Relaxed structures: Pnma Nb2C(201) on R-3 BaSnF6(11-20)

2 cells of Nb2C(201) on 3 of BaSnF6(11-20), with [010] along [1-102]; the film is strained by +4.9% and −3.1% in the plane and −0.6% along its normal. The learned potential PET-MAD placed the film on the substrate, for up to three pairs of terminations. DFT then relaxed up to 6 Å on each side of the interface, with the rest of the substrate held and the rest of the film rigid, and the same atoms of each slab alone.

The interface (15 Ba, 32 C, 90 F, 64 Nb and 15 Sn atoms), relaxed in r2SCAN+rVV10:
216
Lattice="-1.2212 6.3382 0 -14.6391 0 0 0 0 46.08" pbc="T T F"
F -13.788 2.129 6.624
F -8.909 2.129 6.624
F -4.029 2.129 6.624
F -11.329 3.863 6.932
F -6.449 3.863 6.932
F -1.569 3.863 6.932
F -13.597 4.99 7.61
F -8.717 4.99 7.61
F -3.837 4.99 7.61
Sn -12.837 3.184 7.974
Sn -7.957 3.184 7.974
Sn -3.077 3.184 7.974
Ba -15.843 6.325 8.196
Ba -10.963 6.325 8.196
Ba -6.084 6.325 8.196
F -12.022 1.412 8.412
F -7.142 1.412 8.412
F -2.262 1.412 8.412
F -14.328 2.666 9.183
F -9.449 2.666 9.183
F -4.569 2.666 9.183
F -11.912 4.037 9.534
F -7.033 4.037 9.534
F -2.153 4.037 9.534
F -14.358 5.479 10.294
F -9.478 5.479 10.294
F -4.598 5.479 10.294
F -10.629 0.502 10.715
F -5.749 0.502 10.715
F -0.87 0.502 10.715
F -12.875 1.794 11.365
F -7.996 1.794 11.365
F -3.116 1.794 11.365
Ba -10.38 3.169 11.73
Ba -5.5 3.169 11.73
Ba -0.621 3.169 11.73
Sn -13.419 6.334 11.811
Sn -8.54 6.334 11.811
Sn -3.66 6.334 11.811
F -12.742 4.525 12.211
F -7.862 4.525 12.211
F -2.982 4.525 12.211
F -14.995 5.825 12.882
F -10.115 5.825 12.882
F -5.235 5.825 12.882
F -11.248 0.873 13.297
F -6.368 0.873 13.297
F -1.488 0.873 13.297
F -13.761 2.297 13.954
F -8.882 2.297 13.954
F -4.002 2.297 13.954
F -11.236 3.682 14.369
F -6.356 3.682 14.369
F -1.476 3.682 14.369
F -13.489 4.983 15.04
F -8.609 4.983 15.04
F -3.729 4.983 15.04
Ba -9.759 0 15.456
Ba -4.88 0 15.456
Ba 0 0 15.456
Sn -12.81 3.169 15.456
Sn -7.93 3.169 15.456
Sn -3.05 3.169 15.456
F -12.131 1.356 15.871
F -7.251 1.356 15.871
F -2.372 1.356 15.871
F -14.384 2.656 16.542
F -9.504 2.656 16.542
F -4.625 2.656 16.542
F -11.858 4.042 16.957
F -6.979 4.042 16.957
F -2.099 4.042 16.957
F -14.372 5.466 17.614
F -9.492 5.466 17.614
F -4.612 5.466 17.614
F -10.625 0.513 18.029
F -5.745 0.513 18.029
F -0.866 0.513 18.029
F -12.878 1.814 18.7
F -7.998 1.814 18.7
F -3.119 1.814 18.7
Sn -12.189 0.01 19.095
Sn -2.447 0.008 19.095
Sn -8.538 6.336 19.113
Ba -10.384 3.188 19.172
Ba -5.474 3.162 19.158
Ba -0.64 3.182 19.166
F -12.715 4.556 19.544
F -2.978 4.558 19.519
F -7.856 4.536 19.581
F -15.014 5.826 20.108
F -10.095 5.84 20.225
F -5.243 5.797 20.171
F -11.238 0.869 20.613
F -6.429 0.871 20.642
F -1.565 0.89 20.634
F -13.599 2.301 21.195
F -4.163 2.368 21.233
F -1.551 3.7 21.678
F -11.194 3.696 21.846
F -8.698 2.291 22.206
F -13.516 4.973 22.323
F -3.675 5.147 22.492
Ba -15.807 6.298 22.549
F -6.309 3.8 22.56
Ba -4.773 0.103 22.671
F -8.572 5.169 22.682
Sn -12.846 3.166 22.809
Ba -9.764 0.005 22.896
Sn -3.112 3.209 22.969
F -12.024 1.44 23.352
F -14.477 2.49 23.632
Sn -7.966 3.497 23.718
F -1.634 4.383 24.304
F -12.149 4.191 24.361
F -1.452 0.612 24.512
F -7.961 0.689 24.765
F -7.073 5.637 24.912
F -4.67 1.502 25.195
F -4.91 4.519 25.287
Nb -0.456 0.891 26.22
Nb -0.981 4.035 26.224
Nb -8.13 2.208 26.304
Nb -8.705 5.488 26.323
C -14.475 5.911 26.37
C -10.118 1.935 26.536
C -13.87 2.728 26.459
C -10.671 5.108 26.57
Nb -5.196 3.001 26.71
Nb -12.756 4.596 26.695
Nb -5.842 6.169 26.724
Nb -12.188 1.425 26.804
Nb -10.273 3.524 27.934
Nb -9.696 0.345 27.963
Nb -2.534 2.015 27.977
Nb -3.153 5.185 27.969
C -4.64 1.462 28.168
C -5.252 4.653 28.185
C -0.78 0.74 28.32
C -1.399 3.907 28.313
Nb -6.746 1.007 28.587
Nb -14.309 2.639 28.635
Nb -7.343 4.183 28.587
Nb -14.918 5.795 28.599
Nb -4.775 3.084 29.699
Nb -5.382 6.258 29.705
Nb -11.807 1.539 29.816
Nb -12.415 4.705 29.812
C -10.071 0.252 30.14
C -6.845 2.64 30.105
C -10.676 3.423 30.123
C -7.453 5.804 30.108
Nb -1.353 0.589 30.404
Nb -8.946 2.138 30.42
Nb -1.964 3.768 30.403
Nb -9.556 5.31 30.422
Nb -6.351 1.108 31.631
Nb -14.03 2.692 31.553
Nb -6.962 4.277 31.631
Nb -14.64 5.861 31.553
C -12.306 1.413 31.908
C -1.489 2.191 31.912
C -12.916 4.582 31.908
C -2.1 5.36 31.912
Nb -10.576 0.14 32.248
Nb -11.187 3.309 32.248
Nb -3.579 1.776 32.274
Nb -4.19 4.945 32.274
Nb -0.971 0.629 33.416
Nb -8.604 2.256 33.447
Nb -1.581 3.798 33.416
Nb -9.214 5.425 33.447
C -3.062 0.216 33.776
C -6.877 0.987 33.784
C -3.672 3.385 33.776
C -7.487 4.156 33.784
Nb -12.842 1.294 34.058
Nb -5.765 2.874 34.139
Nb -13.452 4.464 34.058
Nb -6.376 6.043 34.139
Nb -10.255 0.247 35.213
Nb -10.865 3.416 35.213
Nb -3.19 1.813 35.292
Nb -3.801 4.983 35.292
C -9.128 2.138 35.547
C -12.964 2.914 35.548
C -9.738 5.307 35.547
C -13.575 6.083 35.548
Nb -7.405 0.854 35.903
Nb -15.057 2.477 35.948
Nb -8.015 4.024 35.903
Nb -15.668 5.646 35.948
Nb -12.428 1.363 37.078
Nb -5.456 2.982 37.082
Nb -13.039 4.532 37.078
Nb -6.066 6.151 37.082
C -14.52 0.917 37.445
C -3.736 1.695 37.41
C -15.131 4.086 37.445
C -4.347 4.864 37.41
Nb -9.669 2.033 37.686
Nb -10.28 5.202 37.686
Nb -1.988 0.416 37.81
Nb -2.598 3.585 37.81
Nb -14.555 2.548 38.838
Nb -15.166 5.717 38.838
Nb -7.143 0.971 38.889
Nb -7.754 4.14 38.889
C -9.26 0.469 39.055
C -9.87 3.639 39.055
Nb -11.243 0.047 39.33
C -6.054 2.839 39.281
Nb -11.854 3.216 39.33
C -6.665 6.008 39.281
Nb -4.308 1.547 39.417
Nb -4.919 4.716 39.417

The strained slab of Pnma Nb2C(201) alone (32 C and 64 Nb atoms), relaxed in r2SCAN+rVV10:
96
Lattice="-1.2212 6.3382 0 -14.6391 0 0 0 0 26.88" pbc="T T F"
Nb -0.311 0.842 6.865
Nb -7.988 2.328 6.919
Nb -0.922 4.011 6.865
Nb -8.599 5.499 6.92
C -13.791 2.718 7.021
C -14.401 5.887 7.021
C -9.951 1.905 7.173
C -10.562 5.074 7.173
Nb -12.075 1.421 7.413
Nb -5.216 3.019 7.39
Nb -12.686 4.59 7.413
Nb -5.827 6.19 7.39
Nb -2.571 1.99 8.448
Nb -3.182 5.159 8.448
Nb -9.566 0.345 8.554
Nb -10.176 3.514 8.553
C -4.667 1.484 8.788
C -5.277 4.653 8.787
C -0.812 0.715 8.88
C -1.422 3.884 8.88
Nb -6.741 1.026 9.194
Nb -14.316 2.604 9.218
Nb -7.352 4.195 9.193
Nb -14.927 5.773 9.219
Nb -4.756 3.093 10.315
Nb -5.367 6.262 10.315
Nb -11.776 1.526 10.397
Nb -12.387 4.695 10.397
C -10.039 0.246 10.725
C -6.828 2.646 10.724
C -10.65 3.415 10.725
C -7.438 5.815 10.724
Nb -1.351 0.583 10.983
Nb -1.961 3.752 10.983
Nb -8.928 2.132 11.052
Nb -9.539 5.301 11.052
Nb -14.02 2.687 12.147
Nb -14.631 5.856 12.147
Nb -6.342 1.103 12.224
Nb -6.952 4.272 12.224
C -12.296 1.408 12.501
C -1.48 2.186 12.505
C -12.907 4.577 12.501
C -2.091 5.355 12.505
Nb -10.567 0.135 12.841
Nb -11.177 3.304 12.841
Nb -3.57 1.77 12.867
Nb -4.181 4.939 12.867
Nb -0.962 0.624 14.009
Nb -8.594 2.251 14.041
Nb -1.572 3.793 14.009
Nb -9.205 5.42 14.041
C -3.053 0.211 14.37
C -6.867 0.982 14.377
C -3.663 3.38 14.37
C -7.478 4.151 14.377
Nb -12.832 1.289 14.651
Nb -5.756 2.869 14.732
Nb -13.443 4.458 14.651
Nb -6.367 6.038 14.732
Nb -10.245 0.242 15.806
Nb -10.856 3.411 15.806
Nb -3.181 1.808 15.885
Nb -3.792 4.977 15.885
C -9.118 2.133 16.14
C -12.955 2.909 16.141
C -9.729 5.302 16.14
C -13.566 6.078 16.141
Nb -7.395 0.849 16.496
Nb -15.048 2.472 16.541
Nb -8.006 4.018 16.496
Nb -15.658 5.641 16.541
Nb -12.419 1.358 17.671
Nb -5.446 2.977 17.675
Nb -13.029 4.527 17.671
Nb -6.057 6.146 17.675
C -14.511 0.912 18.038
C -3.727 1.69 18.004
C -15.122 4.081 18.038
C -4.337 4.859 18.004
Nb -9.66 2.028 18.279
Nb -10.27 5.197 18.279
Nb -1.978 0.411 18.404
Nb -2.589 3.58 18.404
Nb -14.546 2.542 19.431
Nb -15.157 5.712 19.431
Nb -7.134 0.965 19.482
Nb -7.744 4.135 19.482
C -9.25 0.464 19.648
C -9.861 3.633 19.648
Nb -11.234 0.042 19.923
C -6.045 2.834 19.875
Nb -11.845 3.211 19.923
C -6.656 6.003 19.875
Nb -4.299 1.542 20.011
Nb -4.909 4.711 20.011

The interface (15 Ba, 32 C, 90 F, 64 Nb and 15 Sn atoms), relaxed in r2SCAN+rVV10:
216
Lattice="-1.2212 6.3382 0 -14.6391 0 0 0 0 46.08" pbc="T T F"
F -13.788 2.129 6.687
F -8.909 2.129 6.687
F -4.029 2.129 6.687
F -11.329 3.863 6.995
F -6.449 3.863 6.995
F -1.569 3.863 6.995
F -13.597 4.99 7.673
F -8.717 4.99 7.673
F -3.837 4.99 7.673
Sn -12.837 3.184 8.037
Sn -7.957 3.184 8.037
Sn -3.077 3.184 8.037
Ba -15.843 6.325 8.259
Ba -10.963 6.325 8.259
Ba -6.084 6.325 8.259
F -12.022 1.412 8.475
F -7.142 1.412 8.475
F -2.262 1.412 8.475
F -14.328 2.666 9.246
F -9.449 2.666 9.246
F -4.569 2.666 9.246
F -11.912 4.037 9.597
F -7.033 4.037 9.597
F -2.153 4.037 9.597
F -14.358 5.479 10.357
F -9.478 5.479 10.357
F -4.598 5.479 10.357
F -10.629 0.502 10.778
F -5.749 0.502 10.778
F -0.87 0.502 10.778
F -12.875 1.794 11.428
F -7.996 1.794 11.428
F -3.116 1.794 11.428
Ba -10.38 3.169 11.793
Ba -5.5 3.169 11.793
Ba -0.621 3.169 11.793
Sn -13.419 6.334 11.874
Sn -8.54 6.334 11.874
Sn -3.66 6.334 11.874
F -12.742 4.525 12.274
F -7.862 4.525 12.274
F -2.982 4.525 12.274
F -14.995 5.825 12.945
F -10.115 5.825 12.945
F -5.235 5.825 12.945
F -11.248 0.873 13.36
F -6.368 0.873 13.36
F -1.488 0.873 13.36
F -13.761 2.297 14.017
F -8.882 2.297 14.017
F -4.002 2.297 14.017
F -11.236 3.682 14.432
F -6.356 3.682 14.432
F -1.476 3.682 14.432
F -13.489 4.983 15.103
F -8.609 4.983 15.103
F -3.729 4.983 15.103
Ba -9.759 0 15.518
Ba -4.88 0 15.518
Ba 0 0 15.518
Sn -12.81 3.169 15.518
Sn -7.93 3.169 15.518
Sn -3.05 3.169 15.518
F -12.131 1.356 15.934
F -7.251 1.356 15.934
F -2.372 1.356 15.934
F -14.384 2.656 16.605
F -9.504 2.656 16.605
F -4.625 2.656 16.605
F -11.858 4.042 17.02
F -6.979 4.042 17.02
F -2.099 4.042 17.02
F -14.372 5.466 17.677
F -9.492 5.466 17.677
F -4.612 5.466 17.677
F -10.625 0.513 18.092
F -5.745 0.513 18.092
F -0.866 0.513 18.092
F -12.878 1.814 18.763
F -7.998 1.814 18.763
F -3.119 1.814 18.763
Sn -7.307 0 19.149
Sn -12.192 0.005 19.152
Sn -2.45 0.007 19.161
Ba -10.319 3.162 19.244
Ba -0.631 3.189 19.175
Ba -5.48 3.171 19.33
F -12.771 4.532 19.56
F -7.815 4.559 19.623
F -2.962 4.567 19.65
F -14.99 5.831 20.24
F -10.118 5.833 20.193
F -5.249 5.83 20.236
F -11.246 0.874 20.647
F -6.412 0.929 20.647
F -1.54 0.941 20.645
F -13.984 2.482 21.44
F -3.939 2.322 21.575
F -11.386 3.671 21.59
F -8.896 2.437 21.84
F -1.63 3.773 22.281
F -6.117 3.667 22.38
F -8.542 5.038 22.473
F -3.758 5.287 22.508
F -13.463 5.075 22.567
Ba -9.576 0.061 22.67
Ba -0.028 0.102 22.652
Ba -5.048 0.035 22.777
Sn -12.825 3.243 22.862
F -12.245 1.386 23.107
Sn -3.399 3.419 23.232
F -7.284 1.139 23.453
Sn -7.892 3.209 23.528
F -11.431 4.059 24.078
F -14.141 2.879 24.291
F -2.718 0.502 24.706
F -10.147 1.888 24.701
F -15.226 5.678 24.861
F -5.8 4.964 25.143
F -5.148 1.485 25.181
Nb -11.014 3.578 26.177
Nb -10.438 0.509 26.304
Nb -3.208 1.949 26.296
Nb -3.964 5.394 26.346
C -12.288 1.69 26.502
C -12.783 4.902 26.475
C -8.396 0.901 26.692
C -9.048 4.06 26.656
Nb -14.526 6.149 26.673
Nb -13.881 3.007 26.8
Nb -6.372 1.317 26.899
Nb -6.998 4.506 26.889
Nb -1.124 0.887 28.049
Nb -1.809 4.04 28.02
Nb -9.517 5.602 28.019
Nb -8.881 2.446 28.052
C -6.797 2.892 28.31
C -7.411 6.07 28.328
C -2.922 2.15 28.359
C -3.525 5.319 28.375
Nb -11.646 1.799 28.644
Nb -4.678 3.421 28.642
Nb -4.047 0.256 28.652
Nb -12.277 4.96 28.652
Nb -14.207 2.876 29.799
Nb -14.816 6.028 29.799
Nb -6.628 1.289 29.873
Nb -7.228 4.461 29.863
C -11.507 0.193 30.169
C -0.681 0.982 30.184
C -12.116 3.363 30.173
C -1.301 4.146 30.157
Nb -9.442 0.622 30.541
Nb -2.434 2.259 30.456
Nb -10.049 3.793 30.541
Nb -3.045 5.431 30.463
Nb -4.398 0.126 31.695
Nb -12.031 1.753 31.663
Nb -5.009 3.295 31.695
Nb -12.642 4.922 31.663
C -6.125 1.395 32.031
C -9.94 2.166 32.024
C -6.736 4.564 32.031
C -10.551 5.335 32.024
Nb -14.799 1.088 32.305
Nb -15.41 4.257 32.305
Nb -7.847 2.677 32.386
Nb -8.458 5.846 32.386
Nb -9.815 0.559 33.534
Nb -2.747 2.144 33.457
Nb -10.426 3.728 33.534
Nb -3.358 5.313 33.457
C -3.861 0.254 33.811
C -0.649 2.646 33.815
C -4.471 3.424 33.811
C -1.259 5.814 33.815
Nb -5.59 1.527 34.151
Nb -13.198 3.061 34.177
Nb -6.201 4.696 34.151
Nb -13.808 6.23 34.177
Nb -0.558 1.023 35.304
Nb -1.169 4.192 35.304
Nb -8.17 2.538 35.361
Nb -8.781 5.707 35.361
C -13.112 1.451 35.639
C -13.723 4.62 35.639
C -9.287 0.659 35.7
C -9.898 3.828 35.7
Nb -3.348 0.349 35.945
Nb -3.958 3.518 35.945
Nb -11.029 1.939 36.047
Nb -11.64 5.108 36.047
Nb -5.909 1.402 37.175
Nb -13.591 3.014 37.154
Nb -6.52 4.571 37.175
Nb -14.202 6.183 37.154
C -7.683 2.663 37.43
C -8.293 5.832 37.43
C -3.8 1.921 37.479
C -4.411 5.09 37.479
Nb -8.795 0.768 37.813
Nb -1.699 2.361 37.786
Nb -9.406 3.937 37.813
Nb -2.309 5.53 37.786
Nb -3.647 0.318 38.874
Nb -11.368 1.82 38.937
Nb -4.258 3.487 38.874
Nb -11.979 4.989 38.937
C -1.569 0.733 39.158
C -2.18 3.902 39.158
Nb -6.969 2.652 39.393
C -13.003 3.123 39.394
Nb -7.58 5.821 39.393
C -13.614 6.292 39.394
Nb -14.171 1.229 39.471
Nb -14.782 4.398 39.471

The strained slab of Pnma Nb2C(201) alone (32 C and 64 Nb atoms), relaxed in r2SCAN+rVV10:
96
Lattice="-1.2212 6.3382 0 -14.6391 0 0 0 0 26.88" pbc="T T F"
Nb -10.45 0.465 6.831
Nb -11.072 3.632 6.804
C -12.248 1.733 6.93
Nb -3.094 2.091 6.863
C -12.854 4.895 6.933
Nb -4.331 5.717 6.904
C -8.425 0.949 7.154
C -9.076 4.123 7.163
Nb -6.369 1.306 7.447
Nb -13.911 3.024 7.391
Nb -14.5 6.197 7.374
Nb -7.019 4.561 7.462
Nb -1.207 0.915 8.546
Nb -8.903 2.482 8.534
Nb -9.535 5.647 8.548
Nb -1.842 4.089 8.555
C -6.805 2.924 8.829
C -2.96 2.197 8.926
C -3.55 5.355 8.857
C -7.436 6.098 8.9
Nb -4.705 3.47 9.122
Nb -4.084 0.287 9.202
Nb -11.65 1.846 9.158
Nb -12.264 5.017 9.162
Nb -14.225 2.903 10.297
Nb -14.834 6.07 10.283
Nb -6.672 1.338 10.388
Nb -7.264 4.494 10.39
C -11.523 0.237 10.683
C -0.708 1.012 10.692
C -12.132 3.405 10.682
C -1.325 4.187 10.664
Nb -2.455 2.301 10.983
Nb -3.083 5.468 10.981
Nb -9.459 0.667 11.061
Nb -10.069 3.835 11.063
Nb -4.422 0.165 12.214
Nb -12.055 1.792 12.183
Nb -5.032 3.334 12.214
Nb -12.665 4.961 12.183
C -9.964 2.204 12.543
C -10.574 5.373 12.543
C -6.149 1.433 12.55
C -6.76 4.602 12.55
Nb -14.823 1.126 12.824
Nb -15.434 4.295 12.824
Nb -7.871 2.716 12.905
Nb -8.481 5.885 12.905
Nb -2.771 2.183 13.976
Nb -3.382 5.352 13.976
Nb -9.839 0.598 14.053
Nb -10.45 3.767 14.053
C -3.884 0.293 14.33
C -0.672 2.684 14.334
C -4.495 3.462 14.33
C -1.283 5.853 14.334
Nb -5.614 1.566 14.67
Nb -13.221 3.099 14.696
Nb -6.224 4.735 14.67
Nb -13.832 6.268 14.696
Nb -0.582 1.062 15.823
Nb -1.192 4.231 15.823
Nb -8.194 2.576 15.88
Nb -8.805 5.745 15.88
C -9.311 0.698 16.219
C -13.136 1.49 16.159
C -9.922 3.867 16.219
C -13.747 4.659 16.159
Nb -3.371 0.387 16.465
Nb -3.982 3.556 16.465
Nb -11.053 1.977 16.566
Nb -11.664 5.146 16.566
Nb -5.933 1.44 17.694
Nb -13.615 3.053 17.673
Nb -6.543 4.609 17.694
Nb -14.225 6.222 17.673
C -7.706 2.701 17.949
C -8.317 5.871 17.949
C -3.824 1.96 17.999
C -4.435 5.129 17.999
Nb -8.819 0.806 18.332
Nb -1.722 2.4 18.305
Nb -9.43 3.975 18.332
Nb -2.333 5.569 18.305
Nb -3.671 0.357 19.393
Nb -4.282 3.526 19.393
Nb -11.392 1.859 19.456
Nb -12.003 5.028 19.456
C -1.593 0.771 19.677
C -2.204 3.94 19.677
Nb -6.993 2.691 19.912
C -13.027 3.161 19.913
Nb -7.603 5.86 19.912
C -13.638 6.33 19.913
Nb -14.195 1.267 19.991
Nb -14.806 4.436 19.991

The interface (15 Ba, 32 C, 90 F, 64 Nb and 15 Sn atoms), relaxed in r2SCAN+rVV10:
216
Lattice="-1.2212 6.3382 0 -14.6391 0 0 0 0 48" pbc="T T F"
F -13.788 2.129 6.626
F -8.909 2.129 6.626
F -4.029 2.129 6.626
F -11.329 3.863 6.934
F -6.449 3.863 6.934
F -1.569 3.863 6.934
F -13.597 4.99 7.613
F -8.717 4.99 7.613
F -3.837 4.99 7.613
Sn -12.837 3.184 7.977
Sn -7.957 3.184 7.977
Sn -3.077 3.184 7.977
Ba -15.843 6.325 8.199
Ba -10.963 6.325 8.199
Ba -6.084 6.325 8.199
F -12.022 1.412 8.415
F -7.142 1.412 8.415
F -2.262 1.412 8.415
F -14.328 2.666 9.185
F -9.449 2.666 9.185
F -4.569 2.666 9.185
F -11.912 4.037 9.537
F -7.033 4.037 9.537
F -2.153 4.037 9.537
F -14.358 5.479 10.296
F -9.478 5.479 10.296
F -4.598 5.479 10.296
F -10.629 0.502 10.717
F -5.749 0.502 10.717
F -0.87 0.502 10.717
F -12.875 1.794 11.368
F -7.996 1.794 11.368
F -3.116 1.794 11.368
Ba -10.38 3.169 11.733
Ba -5.5 3.169 11.733
Ba -0.621 3.169 11.733
Sn -13.419 6.334 11.813
Sn -8.54 6.334 11.813
Sn -3.66 6.334 11.813
F -12.742 4.525 12.213
F -7.862 4.525 12.213
F -2.982 4.525 12.213
F -14.995 5.825 12.885
F -10.115 5.825 12.885
F -5.235 5.825 12.885
F -11.248 0.873 13.3
F -6.368 0.873 13.3
F -1.488 0.873 13.3
F -13.761 2.297 13.956
F -8.882 2.297 13.956
F -4.002 2.297 13.956
F -11.236 3.682 14.371
F -6.356 3.682 14.371
F -1.476 3.682 14.371
F -13.489 4.983 15.043
F -8.609 4.983 15.043
F -3.729 4.983 15.043
Ba -9.759 0 15.458
Ba -4.88 0 15.458
Ba 0 0 15.458
Sn -12.81 3.169 15.458
Sn -7.93 3.169 15.458
Sn -3.05 3.169 15.458
F -12.131 1.356 15.873
F -7.251 1.356 15.873
F -2.372 1.356 15.873
F -14.384 2.656 16.545
F -9.504 2.656 16.545
F -4.625 2.656 16.545
F -11.858 4.042 16.96
F -6.979 4.042 16.96
F -2.099 4.042 16.96
F -14.372 5.466 17.616
F -9.492 5.466 17.616
F -4.612 5.466 17.616
F -10.625 0.513 18.031
F -5.745 0.513 18.031
F -0.866 0.513 18.031
F -12.878 1.814 18.703
F -7.998 1.814 18.703
F -3.119 1.814 18.703
Sn -12.202 0.002 19.108
Sn -7.332 0.006 19.097
Sn -2.427 0.001 19.096
Ba -5.478 3.166 19.111
Ba -15.24 3.176 19.201
Ba -10.385 3.171 19.165
F -12.756 4.534 19.541
F -7.864 4.551 19.544
F -2.959 4.544 19.557
F -5.236 5.797 20.143
F -14.985 5.843 20.223
F -10.098 5.827 20.224
F -11.264 0.842 20.631
F -6.391 0.905 20.588
F -1.519 0.851 20.642
F -8.902 2.252 21.318
F -13.749 2.317 21.424
F -3.936 2.344 21.373
F -6.433 3.634 21.623
F -11.319 3.686 21.751
F -1.495 3.746 21.889
Ba -4.882 0 22.527
F -8.675 4.936 22.519
F -3.828 4.931 22.556
F -13.6 4.953 22.562
Ba -0.02 0.038 22.813
Sn -7.932 3.116 22.821
Ba -11.029 6.324 22.795
Sn -3.046 3.145 22.976
Sn -12.802 3.165 22.976
F -12.061 1.348 23.308
F -2.331 1.326 23.311
F -7.135 1.351 23.274
F -4.73 2.381 23.88
F -14.327 2.511 24.02
F -9.401 2.517 23.954
F -6.728 4.213 24.086
F -11.814 4.193 24.313
F -2.301 4.067 24.55
Nb -5.229 1.739 25.945
Nb -6.014 4.899 25.993
Nb -2.675 0.68 27.048
Nb -3.26 3.881 26.992
C -1.468 2.579 27.249
C -2.059 5.764 27.198
C -5.326 3.357 27.341
C -4.733 0.204 27.379
Nb -14.483 1.278 27.652
Nb -7.386 2.913 27.712
Nb -15.091 4.438 27.672
Nb -7.995 6.101 27.703
Nb -4.866 1.811 28.844
Nb -5.47 4.962 28.841
Nb -11.894 0.248 28.864
Nb -12.5 3.421 28.865
C -10.764 2.134 28.989
C -11.372 5.306 28.988
C -7.586 4.523 29.148
C -6.973 1.36 29.16
Nb -9.101 0.84 29.441
Nb -2.07 2.455 29.445
Nb -9.709 4.009 29.446
Nb -2.671 5.622 29.437
Nb -14.142 1.4 30.569
Nb -14.751 4.565 30.577
Nb -7.104 2.972 30.658
Nb -7.713 6.139 30.655
C -12.405 0.121 30.947
C -13.013 3.29 30.947
C -1.595 0.893 30.955
C -2.207 4.067 30.956
Nb -3.665 0.464 31.322
Nb -11.26 2.017 31.269
Nb -4.277 3.636 31.324
Nb -11.869 5.187 31.268
Nb -8.705 0.963 32.482
Nb -1.682 2.505 32.451
Nb -9.315 4.132 32.482
Nb -2.293 5.674 32.451
C -3.773 2.093 32.811
C -7.588 2.864 32.819
C -4.384 5.262 32.811
C -8.199 6.033 32.819
Nb -12.943 0.002 33.093
Nb -13.553 3.171 33.093
Nb -5.866 1.581 33.174
Nb -6.477 4.75 33.174
Nb -10.966 2.114 34.244
Nb -11.577 5.284 34.244
Nb -3.288 0.53 34.321
Nb -3.898 3.699 34.321
C -9.242 0.835 34.598
C -13.065 1.613 34.602
C -9.853 4.004 34.598
C -13.675 4.782 34.602
Nb -8.123 2.731 34.938
Nb -8.734 5.9 34.938
Nb -0.516 1.198 34.964
Nb -1.127 4.367 34.964
Nb -12.547 0.065 36.085
Nb -5.558 1.709 36.111
Nb -13.158 3.234 36.085
Nb -6.168 4.878 36.111
C -0.602 2.809 36.43
C -1.213 5.979 36.43
C -3.831 0.424 36.461
C -4.441 3.593 36.461
Nb -9.743 0.742 36.739
Nb -10.354 3.911 36.739
Nb -2.69 2.317 36.814
Nb -3.301 5.486 36.814
Nb -14.768 1.249 37.935
Nb -15.378 4.418 37.935
Nb -7.753 2.874 37.95
Nb -8.364 6.043 37.95
C -9.882 2.352 38.247
C -10.493 5.521 38.247
C -6.083 1.581 38.336
C -6.694 4.75 38.336
Nb -4.345 0.297 38.528
Nb -11.991 1.908 38.545
Nb -4.956 3.466 38.528
Nb -12.601 5.077 38.545
Nb -9.484 0.779 39.706
Nb -2.363 2.447 39.693
Nb -10.095 3.948 39.706
Nb -2.973 5.616 39.693
C -11.524 0.342 40.005
C -12.135 3.511 40.005
C -0.78 1.127 40.138
C -1.39 4.296 40.138
Nb -14.206 3.022 40.334
Nb -14.816 6.191 40.334
Nb -11.641 1.954 41.402
Nb -12.251 5.123 41.402

The strained slab of Pnma Nb2C(201) alone (32 C and 64 Nb atoms), relaxed in r2SCAN+rVV10:
96
Lattice="-1.2212 6.3382 0 -14.6391 0 0 0 0 28.8" pbc="T T F"
Nb -5.278 1.764 6.655
Nb -5.888 4.933 6.655
Nb -2.672 0.7 7.757
Nb -3.283 3.869 7.757
C -1.472 2.589 7.926
C -2.082 5.758 7.926
C -4.753 0.208 8.04
C -5.364 3.377 8.04
Nb -14.493 1.276 8.378
Nb -7.41 2.943 8.38
Nb -15.103 4.445 8.378
Nb -8.021 6.112 8.38
Nb -4.894 1.812 9.528
Nb -5.505 4.981 9.528
Nb -11.913 0.257 9.569
Nb -12.523 3.426 9.569
C -10.781 2.145 9.681
C -11.392 5.314 9.681
C -7.003 1.372 9.828
C -7.613 4.541 9.828
Nb -9.118 0.851 10.128
Nb -2.084 2.466 10.141
Nb -9.728 4.02 10.128
Nb -2.695 5.635 10.141
Nb -14.161 1.408 11.275
Nb -7.131 2.983 11.342
Nb -14.771 4.577 11.275
Nb -7.742 6.152 11.342
C -12.421 0.133 11.647
C -13.032 3.302 11.647
C -1.616 0.906 11.653
C -2.227 4.076 11.653
Nb -3.688 0.478 12.007
Nb -11.275 2.031 11.963
Nb -4.299 3.647 12.007
Nb -11.885 5.2 11.963
Nb -1.703 2.519 13.142
Nb -2.314 5.688 13.142
Nb -8.725 0.977 13.173
Nb -9.336 4.146 13.173
C -3.794 2.106 13.503
C -7.609 2.877 13.51
C -4.405 5.275 13.503
C -8.22 6.046 13.51
Nb -12.963 0.015 13.784
Nb -13.574 3.184 13.784
Nb -5.887 1.595 13.865
Nb -6.498 4.764 13.865
Nb -10.987 2.128 14.935
Nb -11.597 5.297 14.935
Nb -3.308 0.544 15.012
Nb -3.919 3.713 15.012
C -9.263 0.848 15.29
C -13.085 1.626 15.294
C -9.874 4.017 15.29
C -13.696 4.795 15.294
Nb -8.144 2.745 15.63
Nb -8.755 5.914 15.63
Nb -0.537 1.211 15.656
Nb -1.147 4.38 15.656
Nb -12.568 0.078 16.776
Nb -5.579 1.722 16.802
Nb -13.178 3.247 16.776
Nb -6.189 4.891 16.802
C -0.623 2.823 17.122
C -1.233 5.992 17.122
C -3.851 0.438 17.152
C -4.462 3.607 17.152
Nb -9.764 0.755 17.43
Nb -10.375 3.924 17.43
Nb -2.711 2.331 17.506
Nb -3.322 5.5 17.506
Nb -14.789 1.263 18.626
Nb -7.774 2.888 18.642
Nb -15.399 4.432 18.626
Nb -8.385 6.057 18.642
C -9.903 2.365 18.938
C -10.514 5.534 18.938
C -6.104 1.595 19.028
C -6.714 4.764 19.028
Nb -4.366 0.31 19.22
Nb -12.011 1.921 19.237
Nb -4.976 3.479 19.22
Nb -12.622 5.09 19.237
Nb -9.505 0.793 20.397
Nb -2.384 2.46 20.385
Nb -10.115 3.962 20.397
Nb -2.994 5.629 20.385
C -11.545 0.355 20.697
C -12.155 3.524 20.697
C -0.801 1.14 20.829
C -1.411 4.309 20.829
Nb -14.227 3.036 21.025
Nb -14.837 6.205 21.025
Nb -11.662 1.967 22.093
Nb -12.272 5.136 22.093
